Relaxed crystal structures

Pb2(BO3)Br (P321), relaxed in HSE06:
{"group": "P321", "cell": {"a": 4.995, "c": 6.876}, "sites": [["Pb", "2d", "1/3", "2/3", 0.2066], ["B", "1a", 0, 0, 0], ["O", "3e", 0.7246, 0, 0], ["Br", "1b", 0, 0, 0.5]]}

Li2BO2 (C2/m), relaxed in HSE06:
{"group": "C2/m", "cell": {"a": 9.126, "b": 3.578, "c": 6.801, "beta": 116.12}, "sites": [["B", "4i", 0.0136, 0, 0.1394], ["O", "4i", 0.1226, 0, 0.8241], ["O", "4i", 0.1677, 0, 0.3063], ["Li", "4i", 0.2875, 0, 0.136], ["Li", "4i", 0.217, 0, 0.6117]]}
